Relaxed surfaces of Te3La3Pd2K (P-3m1)

Miller indices refer to the conventional cell with roughly a = 4.6 Å, c = 31.9 Å. A slab's termination, or an adsorbate's site, needn't be the most stable one. Unless it was free, the lattice is the bulk crystal's, which may come from another functional.

A (0001) slab with K2La4Te6 beyond the crystal's formula (K6La16Pd8Te18), relaxed in r2SCAN+rVV10:
48
Lattice="4.579 0 0 0 7.9311 0 0 0 59.3398" pbc="T T F"
K 0 0.009 8.196
Te 0 2.691 10.092
Te 2.29 6.567 10.1
La 2.29 1.349 11.896
La 0 5.268 11.939
Te 0 0.008 13.822
Te 2.29 3.964 13.841
La 0 2.647 15.745
La 2.29 6.612 15.745
Te 2.29 1.321 17.558
Te 0 5.292 17.556
K 2.29 3.966 19.85
K 0 0.001 19.851
Te 0 2.644 22.123
Te 2.29 6.609 22.123
La 2.29 1.321 23.965
La 0 5.287 23.965
Pd 0 2.642 25.809
Pd 2.29 6.608 25.812
Pd 2.29 3.963 25.936
Pd 0 7.929 25.937
La 2.29 1.322 27.591
La 0 5.287 27.591
Te 0 0 29.67
Te 2.29 3.966 29.67
La 0 2.644 31.749
La 2.29 6.61 31.749
Pd 0 0.002 33.403
Pd 2.29 3.968 33.404
Pd 2.29 1.324 33.528
Pd 0 5.289 33.531
La 0 2.644 35.374
La 2.29 6.61 35.375
Te 2.29 1.322 37.217
Te 0 5.287 37.217
K 2.29 3.965 39.49
K 0 7.93 39.488
Te 0 2.639 41.784
Te 2.29 6.61 41.782
La 2.29 1.319 43.595
La 0 5.284 43.595
Te 2.29 3.967 45.499
Te 0 7.924 45.518
La 0 2.663 47.401
La 2.29 6.582 47.444
Te 2.29 1.365 49.239
Te 0 5.24 49.248
K 0 7.922 51.144

A (0001) slab with K2La2Te3 beyond the crystal's formula (K4La8Pd4Te9), relaxed in r2SCAN+rVV10:
25
Lattice="4.579 0 0 -2.2895 3.9655 0 0 0 59.3398" pbc="T T F"
K 0 0 7.973
Te 0 2.644 10.082
La 2.29 1.322 11.961
Te 0 0 13.84
La 0 2.644 15.735
Te 2.29 1.322 17.553
K 0 0 19.844
Te 0 2.644 22.125
La 2.29 1.322 23.965
Pd 0 2.644 25.81
Pd 0 0 25.939
La 2.29 1.322 27.592
Te 0 0 29.67
La 0 2.644 31.748
Pd 0 0 33.4
Pd 2.29 1.322 33.53
La 0 2.644 35.375
Te 2.29 1.322 37.215
K 0 0 39.496
Te 0 2.644 41.786
La 2.29 1.322 43.605
Te 0 0 45.5
La 0 2.644 47.379
Te 2.29 1.322 49.258
K 0 0 51.367

A (0001) slab with KLaPd2 beyond the crystal's formula (K4La10Pd8Te9), relaxed in r2SCAN+rVV10:
31
Lattice="4.579 0 0 -2.2895 3.9655 0 0 0 66.8785" pbc="T T F"
K 0 0 7.917
Te 0 2.644 10.004
La 2.29 1.322 11.944
Pd 0 2.644 13.632
Pd 0 0 13.938
La 2.29 1.322 15.535
Te 0 0 17.598
La 0 2.644 19.676
Pd 0 0 21.316
Pd 2.29 1.322 21.467
La 0 2.644 23.303
Te 2.29 1.322 25.146
K 0 0 27.42
Te 0 2.644 29.712
La 2.29 1.322 31.525
Te 0 0 33.439
La 0 2.644 35.354
Te 2.29 1.322 37.167
K 0 0 39.459
Te 0 2.644 41.733
La 2.29 1.322 43.575
Pd 0 2.644 45.412
Pd 0 0 45.562
La 2.29 1.322 47.203
Te 0 0 49.281
La 0 2.644 51.344
Pd 0 0 52.941
Pd 2.29 1.322 53.246
La 0 2.644 54.934
Te 2.29 1.322 56.874
K 0 0 58.962

A (0001) slab with La2Pd4 beyond the crystal's formula (K6La20Pd16Te18), relaxed in r2SCAN+rVV10:
60
Lattice="4.579 0 0 0 7.9311 0 0 0 66.8785" pbc="T T F"
K 0 0.001 8.122
Te 0 2.678 10.045
Te 2.29 6.575 10.061
La 2.29 1.352 11.876
La 0 5.257 11.907
Pd 2.29 6.612 13.739
Pd 0 2.642 13.759
Pd 2.29 3.968 13.875
Pd 0 7.93 13.869
La 2.29 1.315 15.524
La 0 5.297 15.525
Te 0 0 17.613
Te 2.29 3.967 17.602
La 0 2.647 19.68
La 2.29 6.606 19.683
Pd 0 0.001 21.341
Pd 2.29 3.966 21.341
Pd 2.29 1.322 21.457
Pd 0 5.288 21.463
La 0 2.642 23.308
La 2.29 6.612 23.309
Te 0 5.287 25.15
Te 2.29 1.323 25.153
K 0 0 27.423
K 2.29 3.967 27.423
Te 0 2.644 29.714
Te 2.29 6.61 29.714
La 2.29 1.322 31.525
La 0 5.287 31.525
Te 0 0 33.439
Te 2.29 3.966 33.439
La 0 2.644 35.353
La 2.29 6.609 35.353
Te 2.29 1.321 37.165
Te 0 5.287 37.165
K 0 0 39.455
K 2.29 3.964 39.456
Te 0 2.644 41.729
Te 2.29 6.608 41.726
La 2.29 1.319 43.57
La 0 5.289 43.57
Pd 0 2.644 45.415
Pd 2.29 6.609 45.422
Pd 0 -0.001 45.538
Pd 2.29 3.965 45.537
La 2.29 1.325 47.195
La 0 5.284 47.198
Te 0 0 49.266
Te 2.29 3.965 49.276
La 0 2.635 51.353
La 2.29 6.616 51.355
Pd 0 0.001 53.01
Pd 2.29 3.963 53.004
Pd 2.29 1.319 53.14
Pd 0 5.289 53.119
La 0 2.674 54.971
La 2.29 6.579 55.002
Te 2.29 1.356 56.818
Te 0 5.253 56.834
K 0 -0.001 58.756

A (0001) slab with La2Te3 beyond the crystal's formula (K2La8Pd4Te9), relaxed in r2SCAN+rVV10:
23
Lattice="4.579 0 0 -2.2895 3.9655 0 0 0 54.7404" pbc="T T F"
Te 0 2.644 7.809
La 2.29 1.322 9.431
Te 0 0 11.519
La 0 2.644 13.462
Te 2.29 1.322 15.26
K 0 0 17.574
Te 0 2.644 19.824
La 2.29 1.322 21.676
Pd 0 2.644 23.508
Pd 0 0 23.649
La 2.29 1.322 25.296
Te 0 0 27.37
La 0 2.644 29.444
Pd 0 0 31.091
Pd 2.29 1.322 31.232
La 0 2.644 33.064
Te 2.29 1.322 34.917
K 0 0 37.166
Te 0 2.644 39.481
La 2.29 1.322 41.278
Te 0 0 43.221
La 0 2.644 45.31
Te 2.29 1.322 46.931
